Relaxed crystal structures

Y3CoAl3Ge2 (P-62m), relaxed in r2SCAN:
{"group": "P-62m", "cell": {"a": 6.922, "c": 4.156}, "sites": [["Y", "3f", 0.402, 0, 0], ["Co", "1a", 0, 0, 0], ["Ge", "2d", "1/3", "2/3", 0.5], ["Al", "3g", 0.7748, 0, 0.5]]}

Y3CoAl3Si2 (P-62m), relaxed in r2SCAN:
{"group": "P-62m", "cell": {"a": 6.849, "c": 4.16}, "sites": [["Y", "3f", 0.4049, 0, 0], ["Co", "1a", 0, 0, 0], ["Si", "2d", "1/3", "2/3", 0.5], ["Al", "3g", 0.7707, 0, 0.5]]}

Y3Al3Si2B (P-62m), relaxed in r2SCAN:
{"group": "P-62m", "cell": {"a": 6.873, "c": 4.043}, "sites": [["Y", "3f", 0.3773, 0, 0], ["B", "1a", 0, 0, 0], ["Si", "2d", "1/3", "2/3", 0.5], ["Al", "3g", 0.7614, 0, 0.5]]}

YAlSi (P-62m), relaxed in r2SCAN:
{"group": "P-62m", "cell": {"a": 7.01, "c": 4.119}, "sites": [["Y", "3f", 0.3907, 0, 0], ["Si", "1a", 0, 0, 0], ["Si", "2d", "1/3", "2/3", 0.5], ["Al", "3g", 0.7464, 0, 0.5]]}

Y3CoAl3Si2 (P-62m), relaxed in PBE:
{"group": "P-62m", "cell": {"a": 6.867, "c": 4.162}, "sites": [["Y", "3f", 0.4059, 0, 0], ["Co", "1a", 0, 0, 0], ["Si", "2d", "1/3", "2/3", 0.5], ["Al", "3g", 0.7697, 0, 0.5]]}
